Relaxed crystal structures

MgIn2Te2Se2 (C2), relaxed in r2SCAN:
{"group": "C2", "cell": {"a": 8.597, "b": 11.996, "c": 6.113, "beta": 133.61}, "sites": [["Mg", "2a", 0, 0, 0], ["In", "2a", 0, 0.5095, 0], ["In", "2b", 0, 0.2686, 0.5], ["Te", "4c", 0.2277, 0.6471, 0.5082], ["Se", "4c", 0.248, 0.8806, 0.9904]]}

Ag2CdSiTe3Se (Cm), relaxed in r2SCAN:
{"group": "Cm", "cell": {"a": 8.702, "b": 8.813, "c": 7.574, "beta": 124.25}, "sites": [["Ag", "4b", 0, 0.2354, 0], ["Cd", "2a", 0.5001, 0, 0.4822], ["Si", "2a", 0.0112, 0, 0.4794], ["Te", "2a", 0.6574, 0, 0.234], ["Te", "4b", 0.1191, 0.2269, 0.7269], ["Se", "2a", 0.1181, 0, 0.2618]]}

Ag2CdSiTe3Se (P1), relaxed in r2SCAN:
{"group": "P1", "cell": {"a": 6.342, "b": 6.303, "c": 7.544, "alpha": 64.7, "beta": 64.89, "gamma": 90.12}, "sites": [["Ag", "1a", 0, 0, 0], ["Ag", "1a", 0.791, 0.2547, 0.4807], ["Cd", "1a", 0.2546, 0.7804, 0.4883], ["Si", "1a", 0.4908, 0.4913, 0.0043], ["Se", "1a", 0.1696, 0.1681, 0.2146], ["Te", "1a", 0.6085, 0.6008, 0.2419], ["Te", "1a", 0.4001, 0.864, 0.7621], ["Te", "1a", 0.8522, 0.3915, 0.7623]]}
